Relaxed structures: Zn0.5Cd0.5Se/Zn0.1875Cd0.125Mg0.6875Se on InP(001)

Each layer is strained to the substrate's lattice, and an alloy is one quasirandom cell.

A superlattice of the two layers (Cd14Mg17Se48Zn17), relaxed in r2SCAN:
96
Lattice="8.3226 0 0 0 8.3226 0 0 0 35.3797" pbc="T T T"
Cd 0.031 4.138 0.744
Zn 0.025 0.025 0.773
Cd 4.125 0.017 0.788
Cd 4.127 4.137 0.756
Se 6.359 0.103 2.203
Se 6.243 4.062 2.321
Se 1.953 8.32 2.299
Se 2.075 4.166 2.417
Zn 2.043 2.049 3.701
Zn 6.283 2.047 3.7
Zn 2.041 6.275 3.716
Cd 6.29 6.282 3.74
Se 4.16 1.96 4.988
Se 0.004 2.08 5.113
Se 4.04 6.352 5.124
Se 0.131 6.239 5.251
Zn 0.036 0.039 6.522
Zn 4.122 0.039 6.516
Zn 0.035 4.119 6.533
Cd 4.114 4.111 6.531
Se 6.241 0.006 7.799
Se 2.079 0.124 7.928
Se 6.356 4.163 7.93
Se 1.954 4.049 8.06
Zn 2.044 2.043 9.47
Cd 6.294 2.038 9.489
Cd 2.036 6.292 9.469
Cd 6.294 6.294 9.48
Se 4.045 2.084 10.877
Se 0.131 1.954 11.021
Se 4.162 6.234 11.018
Se 0.006 6.357 11.163
Zn 0.042 0.039 12.574
Cd 4.107 0.047 12.553
Cd 0.046 4.11 12.56
Cd 4.102 4.11 12.57
Se 6.341 0.142 13.962
Se 1.972 0.011 14.111
Se 6.239 4.037 14.11
Se 2.071 4.163 14.258
Zn 2.055 2.039 15.54
Zn 6.264 2.036 15.523
Zn 2.051 6.298 15.526
Cd 6.264 6.303 15.469
Se 4.164 2.002 16.853
Se 8.316 2.022 16.919
Se 4.062 6.319 16.935
Se 0.091 6.304 17.003
Zn 4.144 0.021 18.323
Mg 4.141 4.141 18.298
Zn 0.018 0.023 18.362
Mg 0.017 4.14 18.382
Se 2.094 0.028 19.737
Se 6.229 0.01 19.688
Se 2.115 4.144 19.835
Se 6.207 4.155 19.788
Mg 6.216 6.27 21.227
Mg 2.108 2.057 21.297
Mg 6.208 2.055 21.251
Mg 2.109 6.274 21.252
Se 8.306 2.137 22.705
Se 8.313 6.186 22.674
Se 4.173 2.019 22.819
Se 4.175 6.293 22.782
Zn 4.181 8.303 24.216
Cd 8.306 8.313 24.235
Mg 4.174 4.167 24.254
Mg 8.308 4.171 24.251
Se 2.08 4.225 25.721
Se 2.197 8.272 25.674
Se 6.126 8.314 25.727
Se 6.241 4.159 25.772
Mg 6.217 2.054 27.235
Mg 6.216 6.258 27.246
Cd 2.109 2.064 27.253
Mg 2.104 6.272 27.258
Se 8.317 6.295 28.714
Se 4.223 2.038 28.835
Se 8.266 2.016 28.769
Se 4.165 6.273 28.777
Mg 8.313 4.171 30.176
Zn 4.177 8.298 30.187
Zn 8.309 8.298 30.156
Mg 4.17 4.174 30.257
Se 2.071 8.305 31.521
Se 6.254 8.302 31.561
Se 2.048 4.174 31.675
Se 6.275 4.172 31.709
Mg 2.05 2.033 33.064
Mg 6.272 2.034 33.107
Mg 2.049 6.287 33.117
Mg 6.276 6.281 33.149
Se 4.141 2.066 34.507
Se 0.022 1.952 34.619
Se 4.152 6.251 34.559
Se 0.012 6.367 34.676
